Relaxed structures from a DFT study of interstitial C near the interface of SiO2 on the polar faces of 4H-SiC

They can include metastable forms and reference structures, such as a clean host or a free molecule. Learned potentials proposed many of the starting structures, and made any amorphous part.

A periodic cell (C92H8O63Si120, charge +1, net moment 1 μB), relaxed in r2SCAN:
283
Lattice="11.0972 0 0 -0.4268 11.089 0 -0.8096 0.6209 25.9901" pbc="T T T"
C 4.059 4.646 0.486
C 4.923 1.645 0.635
C 3.17 7.633 0.61
C 7.958 1.047 0.715
C 1.881 2.39 0.739
C 0.97 5.309 0.709
C 6.158 6.872 0.683
C 8.276 9.031 0.692
C 2.315 10.566 0.739
C 10.848 0.115 0.751
C 10.009 3.059 0.769
C 7.029 3.897 0.756
C 9.181 6.073 0.795
C 0.181 8.295 0.784
C 5.299 9.824 0.767
Si 2.752 5.862 1.148
Si 3.619 2.909 1.213
Si 7.03 10.327 1.246
Si 6.592 2.182 1.323
Si 5.736 5.139 1.271
Si 7.852 7.327 1.334
Si 4.876 8.093 1.312
Si 1.894 8.825 1.32
Si 4.028 11.05 1.341
Si 1.456 0.668 1.357
Si 0.601 3.587 1.36
Si 8.734 4.325 1.367
Si -0.228 6.592 1.413
Si 9.981 9.504 1.361
Si 9.63 1.37 1.473
C 3.614 2.909 3.143
C 2.747 5.853 3.105
C 1.465 0.676 3.24
C 6.59 2.159 3.213
C 0.614 3.618 3.241
C 8.731 4.366 3.241
C 5.725 5.121 3.174
C 7.872 7.326 3.218
C 4.875 8.08 3.199
C 1.901 8.813 3.212
C 9.997 9.527 3.243
C 7.03 10.319 3.172
C 4.03 11.044 3.222
C 9.598 1.395 3.309
C -0.225 6.58 3.269
Si 6.168 0.436 3.834
Si 3.18 1.188 3.83
Si 5.305 3.397 3.814
Si 2.334 4.137 3.794
Si 7.434 5.602 3.832
Si 4.444 6.349 3.8
Si 1.492 7.081 3.827
Si 6.588 8.579 3.814
Si 3.603 9.314 3.84
Si 0.206 1.904 3.893
Si 8.296 2.642 3.861
Si 10.44 4.853 3.867
Si 9.578 7.811 3.868
Si 0.615 10.034 3.856
Si 8.722 10.758 3.875
C 6.167 0.426 5.732
C 3.178 1.183 5.737
C 8.296 2.643 5.743
C 5.308 3.393 5.719
C 2.333 4.141 5.708
C 7.437 5.604 5.728
C 4.448 6.353 5.711
C 1.486 7.084 5.727
C 6.585 8.573 5.72
C 3.603 9.312 5.741
C 0.195 1.908 5.772
C 10.437 4.861 5.751
C 9.579 7.815 5.755
C 0.616 10.038 5.755
C 8.72 10.763 5.761
Si 6.587 2.151 6.338
Si 3.602 2.91 6.346
Si 8.723 4.371 6.349
Si 5.724 5.122 6.337
Si 7.859 7.335 6.344
Si 4.879 8.075 6.348
Si 1.474 0.679 6.371
Si 9.574 1.406 6.358
Si 0.632 3.64 6.354
Si 2.755 5.857 6.357
Si -0.222 6.588 6.352
Si 1.902 8.806 6.362
Si 10.006 9.538 6.377
Si 7.011 10.286 6.37
Si 4.032 11.036 6.358
C 9.569 1.403 8.236
C 6.587 2.146 8.22
C 3.596 2.913 8.243
C 0.635 3.641 8.239
C 8.727 4.37 8.233
C 5.721 5.125 8.229
C -0.218 6.594 8.237
C 7.855 7.34 8.228
C 1.466 0.684 8.267
C 2.75 5.86 8.264
C 4.88 8.075 8.255
C 1.901 8.805 8.26
C 10.007 9.541 8.269
C 7.011 10.288 8.271
C 4.028 11.038 8.269
Si 10.031 3.117 8.83
Si 6.99 3.873 8.814
Si 9.157 6.124 8.814
Si 7.868 0.928 8.885
Si 4.883 1.7 8.855
Si 1.899 2.415 8.89
Si 4.025 4.63 8.888
Si 1.045 5.357 8.893
Si 6.158 6.843 8.879
Si 3.182 7.58 8.903
Si 0.197 8.31 8.891
Si 8.294 9.05 8.886
Si 5.309 9.791 8.893
Si 2.31 10.532 8.869
Si -0.679 11.274 8.882
C 10.04 3.1 10.698
C 6.981 3.859 10.673
C 9.157 6.126 10.67
C 7.868 0.928 10.805
C 4.882 1.735 10.756
C 1.892 2.419 10.807
C 4.025 4.637 10.802
C 1.042 5.349 10.811
C 6.154 6.843 10.79
C 3.186 7.581 10.823
C 0.206 8.304 10.796
C 8.293 9.044 10.789
C 5.3 9.806 10.829
C 2.3 10.54 10.771
C -0.691 11.276 10.778
Si 8.725 4.361 11.092
Si 4.016 11.104 11.236
Si 1.434 0.69 11.378
Si 9.572 1.431 11.435
Si 6.599 2.169 11.415
Si 3.582 2.937 11.446
Si 0.587 3.629 11.442
Si 5.761 5.095 11.379
Si 2.749 5.856 11.446
Si -0.263 6.566 11.39
Si 7.875 7.299 11.385
Si 1.912 8.809 11.439
Si 10.014 9.54 11.386
Si 7.03 10.286 11.425
Si 4.882 8.066 11.478
C 8.721 4.324 12.819
C 3.753 11.29 13.062
C 1.365 0.686 13.241
C 5.808 5.032 13.268
C -0.299 6.519 13.298
C 7.899 7.245 13.289
C 1.901 8.788 13.345
C 10.044 9.531 13.26
C 7.103 10.228 13.315
C 9.547 1.443 13.429
C 6.594 2.124 13.364
C 3.544 2.97 13.425
C 0.537 3.622 13.407
C 2.762 5.86 13.361
C 4.927 7.983 13.446
Si 7.621 5.415 13.803
Si 2.951 1.297 13.91
Si 8.333 2.869 13.876
Si 10.171 4.782 13.853
Si 4.546 6.22 13.943
Si 1.389 7.047 13.921
Si 9.591 7.797 13.855
Si 0.621 10.033 13.899
Si 8.789 10.746 13.928
Si 0.158 1.883 14.005
Si 5.329 3.366 13.963
Si 2.205 4.216 14.041
Si 6.68 8.487 13.982
C 4.353 10.551 13.983
Si 6.423 0.388 14.091
Si 3.524 8.934 14.284
C 8.695 4.384 15.151
H 1.244 7.071 15.375
O 2.928 1.035 15.528
O 9.536 7.93 15.486
O 0.679 10.204 15.541
O 5.495 3.552 15.591
O 4.739 6.068 15.577
O 6.99 8.568 15.613
O 8.767 10.501 15.56
O 6.321 0.55 15.675
O 0.414 1.648 15.661
O 1.968 4.441 15.664
O 3.205 8.623 15.825
Si 8.498 8.998 16.15
Si 1.525 0.535 16.232
H 8.672 4.417 16.238
Si 5.151 4.818 16.547
H 10.414 1.795 17.126
Si 2.352 4.978 17.157
Si 6.253 0.76 17.266
O 2.356 6.586 17.302
Si 2.992 8.067 17.337
O 3.848 4.429 17.422
O 7.441 1.815 17.493
O 6.245 5.204 17.663
O 8.759 8.96 17.715
O 4.868 1.459 17.755
O 1.293 11.46 17.817
O 5.996 10.364 17.911
O 10.042 1.514 17.973
O 4.479 8.088 17.95
O 1.995 9.001 18.194
O 1.444 4.35 18.329
Si 8.667 2.17 18.474
O 8.81 3.792 18.551
Si 5.553 9.016 18.718
O 8.986 6.506 18.759
Si 8.405 8.007 18.973
Si 1.471 10.315 18.992
O 6.791 8.039 19.053
Si 4.556 2.176 19.19
Si 5.891 5 19.278
O 2.988 2.502 19.39
O 5.467 3.458 19.472
Si 8.743 5.089 19.525
Si 1.852 3.594 19.72
H 4.85 5.914 19.737
O 0.039 10.12 19.692
O 8.235 1.46 19.855
O 7.247 5.204 20.136
O 4.879 9.492 20.09
O 2.532 10.65 20.187
O 5.04 1.094 20.278
O 0.502 2.917 20.304
O 9.031 8.665 20.293
O 9.831 4.879 20.692
Si 4.077 10.732 20.72
O 2.401 4.63 20.868
Si 10.089 9.743 20.866
Si 8.681 1.189 21.373
Si -0.522 3.606 21.376
O 9.276 11.021 21.427
O 1.053 6.706 21.735
O 9.483 2.524 21.828
O -0.207 9.035 22.077
Si 1.656 5.262 22.174
O 7.337 0.94 22.253
O 4.497 10.682 22.279
O 0.423 4.239 22.549
Si 0.203 7.639 22.751
Si 5.613 11.534 23.108
O 9.966 6.806 23.187
O 2.557 5.553 23.483
O 5.223 1.593 23.857
O 1.148 7.91 24.042
O 8.834 4.47 24.085
O 4.083 3.711 24.205
O 2.613 1.587 24.349
O 9.783 2.043 24.326
O 5.095 5.993 24.302
O 3.941 8.185 24.254
O 6.683 8.254 24.26
O 2.385 10.118 24.317
O 8.703 10.386 24.323
O 6.151 10.658 24.339
O -0.004 11.232 24.319
Si 9.591 5.888 24.456
Si 3.685 5.194 24.591
Si 4.056 2.22 24.747
Si 5.328 7.52 24.803
Si 2.446 8.564 24.751
Si 7.319 9.672 24.832
Si 1.496 11.32 24.885
Si 9.634 11.629 24.88
Si 8.801 3.133 25.032
O 7.45 2.147 25.308
O -0.093 5.672 25.27
O 8.55 6.777 25.337
H 0.99 3.022 25.633
H 6.253 4.507 25.652
H -0.65 8.871 25.678
H 4.452 10.453 25.665

A periodic cell (C92H8O63Si120, charge +1, net moment 1 μB), relaxed in r2SCAN:
283
Lattice="11.0972 0 0 -0.4268 11.089 0 -0.8096 0.6209 25.9901" pbc="T T T"
C 4.051 4.674 0.483
C 4.923 1.674 0.644
C 3.166 7.663 0.61
C 10.845 0.151 0.749
C 7.955 1.077 0.722
C 1.88 2.421 0.743
C 0.966 5.339 0.71
C 6.155 6.901 0.68
C 8.276 9.061 0.694
C 2.313 10.6 0.741
C 10.007 3.09 0.771
C 7.028 3.928 0.757
C 9.18 6.106 0.798
C 0.181 8.329 0.785
C 5.296 9.854 0.772
Si 2.749 5.892 1.15
Si 3.619 2.94 1.219
Si 6.591 2.214 1.33
Si 5.732 5.168 1.269
Si 7.85 7.357 1.336
Si 4.874 8.123 1.314
Si 1.894 8.858 1.323
Si 7.029 10.358 1.251
Si 4.027 11.081 1.348
Si 1.454 0.701 1.36
Si 0.6 3.618 1.364
Si 8.733 4.357 1.37
Si -0.228 6.625 1.415
Si 9.981 9.538 1.361
Si 9.628 1.403 1.478
C 3.618 2.943 3.149
C 2.75 5.886 3.109
C 1.468 0.711 3.243
C 6.594 2.194 3.22
C 0.618 3.652 3.245
C 8.734 4.4 3.246
C 5.728 5.154 3.176
C 7.875 7.359 3.221
C 4.879 8.112 3.202
C 1.906 8.847 3.215
C 10.001 9.562 3.245
C 7.034 10.352 3.176
C 4.034 11.078 3.228
C 9.601 1.43 3.314
C -0.221 6.615 3.272
Si 6.173 0.471 3.84
Si 3.185 1.222 3.836
Si 5.31 3.431 3.822
Si 2.339 4.171 3.801
Si 7.437 5.636 3.837
Si 4.449 6.382 3.804
Si 1.497 7.115 3.83
Si 6.592 8.612 3.819
Si 3.608 9.348 3.846
Si 0.209 1.94 3.898
Si 8.299 2.676 3.869
Si 10.445 4.888 3.871
Si 9.582 7.846 3.871
Si 0.62 10.069 3.86
Si 8.726 10.793 3.879
C 6.177 0.464 5.737
C 3.188 1.22 5.743
C 5.318 3.429 5.729
C 2.345 4.175 5.717
C 7.446 5.641 5.735
C 4.459 6.388 5.717
C 1.497 7.119 5.731
C 6.595 8.609 5.726
C 3.613 9.348 5.746
C 0.202 1.947 5.775
C 8.303 2.68 5.753
C 10.446 4.897 5.755
C 9.588 7.852 5.759
C 0.626 10.075 5.759
C 8.727 10.8 5.766
Si 5.736 5.158 6.348
Si 1.482 0.72 6.374
Si 9.582 1.443 6.366
Si 6.595 2.187 6.354
Si 3.616 2.944 6.36
Si 0.642 3.678 6.36
Si 8.733 4.408 6.357
Si 2.767 5.893 6.365
Si -0.211 6.625 6.354
Si 7.869 7.371 6.352
Si 4.891 8.111 6.355
Si 1.913 8.842 6.367
Si 10.015 9.578 6.38
Si 7.019 10.323 6.379
Si 4.044 11.073 6.366
C 9.581 1.442 8.244
C 6.597 2.181 8.24
C 0.65 3.683 8.245
C 8.742 4.408 8.242
C 5.74 5.163 8.243
C -0.202 6.634 8.238
C 7.871 7.378 8.24
C 1.478 0.729 8.264
C 3.619 2.946 8.261
C 2.769 5.898 8.274
C 4.897 8.111 8.263
C 1.917 8.847 8.265
C 10.018 9.585 8.27
C 7.02 10.327 8.28
C 4.046 11.075 8.27
Si 10.048 3.155 8.837
Si 7.008 3.908 8.829
Si 9.178 6.162 8.821
Si -0.234 0.23 8.886
Si 7.881 0.966 8.9
Si 4.896 1.721 8.894
Si 1.917 2.458 8.897
Si 4.046 4.665 8.902
Si 1.064 5.399 8.897
Si 6.174 6.882 8.893
Si 3.202 7.621 8.906
Si 0.206 8.354 8.883
Si 8.306 9.094 8.892
Si 5.316 9.829 8.908
Si 2.329 10.585 8.866
C 10.064 3.14 10.705
C 7.009 3.893 10.691
C 9.192 6.166 10.678
C 2.316 10.606 10.742
C 7.885 0.962 10.822
C 4.896 1.74 10.81
C 1.918 2.473 10.809
C 4.056 4.675 10.818
C 1.072 5.397 10.816
C 6.18 6.883 10.819
C 3.206 7.634 10.84
C 0.207 8.357 10.785
C 8.306 9.09 10.794
C 5.306 9.836 10.837
C -0.667 11.328 10.784
Si 8.756 4.401 11.105
Si 1.464 0.747 11.38
Si 9.592 1.472 11.447
Si 6.615 2.201 11.436
Si 0.614 3.675 11.443
Si 5.794 5.128 11.394
Si 2.781 5.901 11.45
Si -0.222 6.622 11.394
Si 7.917 7.341 11.387
Si 1.909 8.895 11.364
Si 10.02 9.6 11.387
Si 7.029 10.318 11.434
Si 4.005 11.107 11.358
Si 3.611 2.97 11.469
Si 4.906 8.115 11.495
C 8.776 4.373 12.833
C 1.442 0.774 13.242
C 1.948 9.038 13.244
C 3.899 11.128 13.217
C 5.874 5.05 13.286
C -0.194 6.621 13.31
C 7.993 7.279 13.284
C 10.013 9.616 13.265
C 7.013 10.278 13.334
C 9.58 1.489 13.448
C 6.617 2.159 13.396
C 3.585 3.015 13.442
C 0.574 3.68 13.403
C 2.825 5.922 13.367
C 5.077 7.933 13.542
C 3.145 9.922 13.72
Si 7.683 5.459 13.817
Si 6.111 0.405 13.928
Si 3.109 1.279 13.917
Si 8.372 2.909 13.892
Si 10.235 4.848 13.862
Si 1.522 7.196 13.904
Si 9.666 7.866 13.858
Si 0.59 10.162 13.873
Si 0.214 1.937 14.01
Si 5.366 3.397 13.972
Si 2.243 4.256 14.034
Si 4.612 6.187 13.965
Si 6.797 8.502 13.979
Si 8.719 10.816 13.953
Si 4.015 8.816 14.705
C 8.753 4.444 15.162
H 1.403 7.274 15.362
O 9.613 7.987 15.491
O 0.705 10.249 15.518
O 5.455 11.267 15.543
O 2.968 1.098 15.554
O 5.536 3.546 15.612
O 4.723 6.031 15.605
O 7.052 8.538 15.618
O 8.737 10.529 15.586
O 0.448 1.683 15.672
O 1.961 4.467 15.654
O 3.432 8.472 16.108
Si 1.572 0.571 16.225
H 8.732 4.482 16.247
Si 8.543 9.013 16.165
Si 5.141 4.786 16.576
Si 6.098 0.508 17.129
H 10.367 1.707 17.088
Si 2.323 4.883 17.178
O 7.384 1.476 17.28
O 3.831 4.365 17.427
O 2.268 6.484 17.414
Si 2.97 7.912 17.583
O 4.815 1.296 17.735
O 6.199 5.232 17.7
O 8.76 8.91 17.733
O 5.819 10.125 17.823
O 1.324 11.428 17.812
O 9.96 1.421 17.917
O 1.929 8.929 18.245
Si 8.521 1.996 18.33
O 1.423 4.184 18.314
O 4.387 7.852 18.327
O 8.594 3.634 18.393
O 8.945 6.362 18.634
Si 5.54 8.875 18.835
Si 8.438 7.878 18.942
Si 1.469 10.297 19
O 6.828 7.95 19.101
Si 4.592 2.065 19.156
O 5.557 3.322 19.341
Si 5.896 4.897 19.301
O 3.047 2.439 19.41
Si 8.705 4.927 19.384
Si 1.867 3.48 19.723
O 0.037 10.143 19.705
O 8.107 1.35 19.752
H 4.83 5.711 19.87
O 7.272 5.096 20.126
O 9.162 8.46 20.247
O 5.003 9.472 20.217
O 2.579 10.577 20.165
O 5.081 1.029 20.277
O 0.565 2.731 20.32
O 9.872 4.677 20.462
O 2.357 4.573 20.845
Si 10.078 9.66 20.832
Si 4.1 10.689 20.756
Si 8.595 1.09 21.269
Si -0.528 3.464 21.288
O 9.132 10.875 21.317
O 9.455 2.393 21.72
O 1.027 6.665 21.722
Si 1.598 5.202 22.149
O -0.198 9.029 22.074
O 7.282 0.9 22.205
O 4.429 10.692 22.332
O 0.344 4.185 22.474
Si 0.209 7.626 22.743
Si 5.585 11.535 23.117
O 9.963 6.809 23.181
O 2.496 5.472 23.47
O 5.228 1.615 23.864
O 1.171 7.897 24.021
O 8.811 4.499 24.089
O 4.124 3.737 24.223
O 9.766 2.08 24.308
O 5.047 6.038 24.278
O 3.939 8.243 24.254
O 6.679 8.278 24.26
O 2.347 10.141 24.312
O 8.698 10.42 24.321
O 6.146 10.68 24.349
O -0.012 11.286 24.315
O 2.62 1.62 24.354
Si 9.579 5.908 24.46
Si 3.657 5.207 24.58
Si 2.438 8.592 24.75
Si 4.065 2.246 24.757
Si 5.315 7.554 24.8
Si 7.319 9.697 24.834
Si 1.487 11.358 24.888
Si 9.623 11.671 24.875
Si 8.79 3.162 25.035
O 7.447 2.171 25.315
O -0.102 5.694 25.271
O 8.55 6.812 25.339
H 0.99 3.055 25.638
H 6.249 4.535 25.652
H -0.65 8.905 25.679
H 4.449 10.484 25.67

A periodic cell (C92H8O63Si120, charge +1, net moment 1 μB), relaxed in r2SCAN:
283
Lattice="11.0972 0 0 -0.4268 11.089 0 -0.8096 0.6209 25.9901" pbc="T T T"
C 4.07 4.61 0.494
C 4.945 1.612 0.632
C 3.183 7.605 0.621
C 10.862 0.091 0.746
C 7.972 1.015 0.727
C 0.98 5.279 0.717
C 6.169 6.837 0.685
C 8.287 9.003 0.684
C 2.329 10.538 0.748
C 1.899 2.36 0.751
C 10.025 3.027 0.771
C 7.047 3.867 0.766
C 9.192 6.043 0.819
C 0.196 8.266 0.794
C 5.319 9.792 0.772
Si 3.64 2.875 1.223
Si 2.766 5.83 1.157
Si 6.609 2.152 1.334
Si 5.751 5.105 1.279
Si 7.864 7.298 1.342
Si 4.892 8.062 1.321
Si 1.909 8.796 1.334
Si 7.048 10.297 1.259
Si 4.048 11.02 1.347
Si 1.472 0.639 1.366
Si 0.618 3.556 1.371
Si 8.751 4.293 1.385
Si -0.212 6.563 1.427
Si 9.996 9.478 1.36
Si 9.646 1.342 1.482
C 2.773 5.821 3.116
C 6.616 2.131 3.226
C 3.643 2.877 3.154
C 5.751 5.09 3.185
C 7.896 7.299 3.227
C 4.901 8.05 3.208
C 1.927 8.784 3.225
C 10.022 9.5 3.246
C 7.057 10.29 3.183
C 4.057 11.015 3.23
C 1.49 0.648 3.25
C 9.624 1.367 3.32
C 0.641 3.588 3.253
C 8.757 4.333 3.26
C -0.199 6.55 3.283
Si 6.195 0.409 3.847
Si 3.208 1.158 3.843
Si 5.334 3.366 3.832
Si 2.364 4.104 3.81
Si 7.461 5.574 3.846
Si 4.472 6.318 3.812
Si 1.521 7.049 3.84
Si 6.615 8.55 3.826
Si 0.233 1.875 3.909
Si 8.321 2.611 3.881
Si 10.469 4.822 3.884
Si 9.605 7.784 3.877
Si 3.631 9.286 3.852
Si 0.641 10.006 3.868
Si 8.751 10.73 3.885
C 6.204 0.4 5.746
C 5.346 3.362 5.74
C 2.376 4.105 5.729
C 7.473 5.578 5.746
C 4.486 6.322 5.722
C 1.527 7.049 5.741
C 6.623 8.547 5.73
C 3.217 1.155 5.753
C 0.232 1.88 5.788
C 8.328 2.613 5.768
C 10.476 4.829 5.768
C 9.618 7.789 5.765
C 3.64 9.285 5.751
C 0.653 10.011 5.768
C 8.759 10.737 5.77
Si 1.514 0.653 6.391
Si 9.613 1.377 6.379
Si 6.619 2.12 6.372
Si 3.647 2.875 6.378
Si 0.676 3.609 6.377
Si 8.761 4.343 6.367
Si 5.762 5.092 6.358
Si 2.799 5.822 6.377
Si -0.182 6.559 6.364
Si 7.899 7.312 6.357
Si 4.918 8.046 6.356
Si 1.94 8.775 6.373
Si 10.043 9.514 6.39
Si 7.052 10.261 6.381
Si 4.072 11.009 6.376
C -0.171 6.565 8.246
C 7.905 7.323 8.242
C 1.521 0.66 8.287
C 9.619 1.378 8.259
C 6.622 2.115 8.266
C 3.658 2.872 8.289
C 0.693 3.61 8.265
C 8.774 4.344 8.252
C 5.767 5.095 8.253
C 2.806 5.82 8.288
C 4.928 8.045 8.255
C 1.945 8.773 8.265
C 10.052 9.522 8.283
C 7.061 10.268 8.279
C 4.079 11.006 8.281
Si 10.086 3.094 8.848
Si 7.039 3.848 8.839
Si 9.205 6.103 8.826
Si 7.917 0.905 8.91
Si 4.923 1.642 8.936
Si 1.965 2.387 8.931
Si 4.079 4.587 8.936
Si 1.097 5.332 8.91
Si 6.209 6.818 8.883
Si 3.232 7.549 8.907
Si 0.237 8.285 8.895
Si 8.339 9.039 8.907
Si 5.36 9.762 8.893
Si 2.368 10.498 8.88
Si -0.619 11.252 8.902
C 10.11 3.086 10.713
C 7.041 3.846 10.699
C 9.21 6.114 10.68
C 7.927 0.918 10.834
C 1.103 5.331 10.825
C 6.221 6.823 10.786
C 3.242 7.552 10.821
C 0.233 8.282 10.793
C 8.342 9.051 10.824
C 5.373 9.756 10.794
C 2.367 10.488 10.756
C -0.611 11.263 10.803
C 4.932 1.631 10.893
C 1.979 2.39 10.866
C 4.095 4.581 10.878
Si 8.793 4.348 11.107
Si 1.542 0.638 11.385
Si 9.648 1.416 11.441
Si 6.663 2.168 11.447
Si 5.836 5.095 11.404
Si -0.21 6.549 11.401
Si 7.935 7.298 11.396
Si 1.935 8.777 11.409
Si 10.069 9.539 11.415
Si 7.052 10.284 11.444
Si 4.062 10.944 11.379
Si 0.667 3.609 11.459
Si 2.813 5.833 11.465
Si 4.954 8.044 11.451
Si 3.667 2.865 11.58
C 8.814 4.341 12.835
C 1.666 0.585 13.247
C 5.928 5.148 13.288
C -0.236 6.525 13.31
C 7.97 7.295 13.3
C 1.903 8.766 13.292
C 10.066 9.568 13.301
C 3.955 10.864 13.252
C 9.684 1.44 13.404
C 6.678 2.212 13.403
C 0.66 3.612 13.406
C 2.835 5.88 13.367
C 4.98 8.04 13.401
C 7.008 10.315 13.393
C 3.117 0.46 13.743
C 3.741 3.072 13.741
Si 7.74 5.465 13.815
Si 6.085 0.48 13.85
Si 8.459 2.879 13.888
Si 10.28 4.78 13.863
Si 4.608 6.31 13.931
Si 1.458 7.066 13.9
Si 9.659 7.822 13.872
Si 0.687 10.031 13.935
Si 8.775 10.796 13.948
Si 0.348 1.852 13.971
Si 5.51 3.549 14.035
Si 6.706 8.522 13.989
Si 3.584 9.14 13.999
Si 2.293 4.262 14.102
Si 3.686 1.611 14.933
C 8.816 4.407 15.163
H 1.294 7.179 15.342
O 5.324 0.948 15.484
O 9.608 7.967 15.507
O 0.336 1.669 15.639
O 4.793 6.217 15.568
O 7.053 8.556 15.619
O 3.37 8.978 15.635
O 0.821 10.337 15.572
O 8.775 10.541 15.581
O 5.681 3.746 15.683
O 1.869 4.585 15.671
O 2.785 1.555 16.249
H 8.805 4.45 16.25
Si 8.549 9.024 16.153
Si 1.4 0.659 16.398
Si 5.165 5.004 16.583
H 10.177 1.91 16.942
Si 5.978 0.92 17.097
Si 2.335 5.193 17.105
O 2.426 6.803 17.101
Si 3.034 8.303 17.097
O 7.295 1.831 17.178
O 3.806 4.559 17.34
O 5.879 10.459 17.401
O 8.821 9.011 17.721
O 9.849 1.71 17.828
O 6.136 5.437 17.785
O 4.457 8.236 17.839
O 4.805 1.535 17.981
O 2.028 9.187 17.999
O 0.922 11.49 17.979
Si 8.419 2.222 18.321
O 1.416 4.692 18.331
Si 5.528 9.247 18.467
O 8.436 3.831 18.562
O 8.79 6.524 18.686
Si 8.33 8.06 18.936
O 6.73 8.288 18.931
Si 1.377 10.29 18.993
Si 4.388 2.361 19.323
O 2.816 2.67 19.256
Si 5.72 5.2 19.373
O 5.296 3.651 19.538
Si 8.519 5.149 19.517
Si 1.732 3.785 19.649
O 8.033 1.419 19.678
O 0.024 9.851 19.727
O 4.946 9.992 19.75
H 4.669 6.11 19.819
O 0.363 3.087 20.145
O 7.079 5.381 20.23
O 2.455 10.633 20.175
O 8.934 8.58 20.327
O 4.691 1.376 20.551
O 9.648 4.929 20.64
Si 3.989 10.878 20.681
O 2.327 4.678 20.885
Si 10.001 9.665 20.871
Si 8.572 1.169 21.197
O 9.2 11.023 21.237
Si -0.661 3.661 21.276
O 9.375 2.509 21.649
O 1.004 6.733 21.782
O 7.275 0.9 22.137
Si 1.563 5.262 22.198
O -0.354 9.042 22.164
O 4.512 10.579 22.183
O 0.289 4.252 22.474
Si 0.143 7.654 22.802
Si 5.589 11.469 23.04
O 9.931 6.782 23.22
O 2.475 5.463 23.521
O 5.183 1.509 23.806
O 8.82 4.434 24.091
O 1.12 7.926 24.07
O 4.118 3.678 24.202
O 9.763 2.009 24.285
O 5.057 5.972 24.285
O 3.933 8.165 24.258
O 6.678 8.218 24.264
O 2.4 10.108 24.324
O 8.71 10.356 24.314
O 6.166 10.621 24.272
O 0.003 11.213 24.321
O 2.605 1.579 24.364
Si 9.575 5.848 24.479
Si 3.664 5.148 24.592
Si 4.069 2.183 24.735
Si 5.318 7.489 24.805
Si 2.444 8.553 24.764
Si 7.32 9.643 24.818
Si 1.501 11.303 24.896
Si 9.635 11.606 24.868
Si 8.801 3.094 25.032
O 7.449 2.111 25.316
O -0.098 5.642 25.278
O 8.535 6.732 25.361
H 1.009 2.993 25.645
H 6.272 4.478 25.661
H -0.629 8.839 25.689
H 4.479 10.425 25.669
